Relaxed crystal structures

NbFeSi (Pnma), no spin, relaxed in r2SCAN:
{"group": "Pnma", "cell": {"a": 6.199, "b": 3.732, "c": 6.907}, "sites": [["Nb", "4c", 0.0102, 0.25, 0.1919], ["Fe", "4c", 0.1452, 0.25, 0.568], ["Si", "4c", 0.2793, 0.25, 0.8901]]}

TiFeAs (Pnma), relaxed in r2SCAN:
{"group": "Pnma", "cell": {"a": 6.328, "b": 3.553, "c": 7.541}, "sites": [["Ti", "4c", 0.0441, 0.25, 0.1658], ["Fe", "4c", 0.1296, 0.25, 0.5584], ["As", "4c", 0.2512, 0.25, 0.863]]}

FeBeB (Pnma), relaxed in r2SCAN:
{"group": "Pnma", "cell": {"a": 5.079, "b": 2.957, "c": 6.013}, "sites": [["Fe", "4c", 0.0471, 0.25, 0.1842], ["Be", "4c", 0.142, 0.25, 0.5602], ["B", "4c", 0.2469, 0.25, 0.8726]]}

HfFeAl (Cmcm), relaxed in r2SCAN:
{"group": "Cmcm", "cell": {"a": 5.093, "b": 8.922, "c": 8.298}, "sites": [["Hf", "8f", 0, 0.337, 0.0637], ["Fe", "8g", 0.2606, 0.0822, 0.25], ["Al", "4a", 0, 0, 0], ["Al", "4c", 0, 0.8245, 0.25]]}

FeCuZn (P4/nmm), relaxed in r2SCAN:
{"group": "P4/nmm", "origin": 2, "cell": {"a": 2.982, "c": 8.292}, "sites": [["Fe", "2c", 0.25, 0.25, 0.0716], ["Cu", "2c", 0.25, 0.25, 0.4179], ["Zn", "2c", 0.25, 0.25, 0.7469]]}
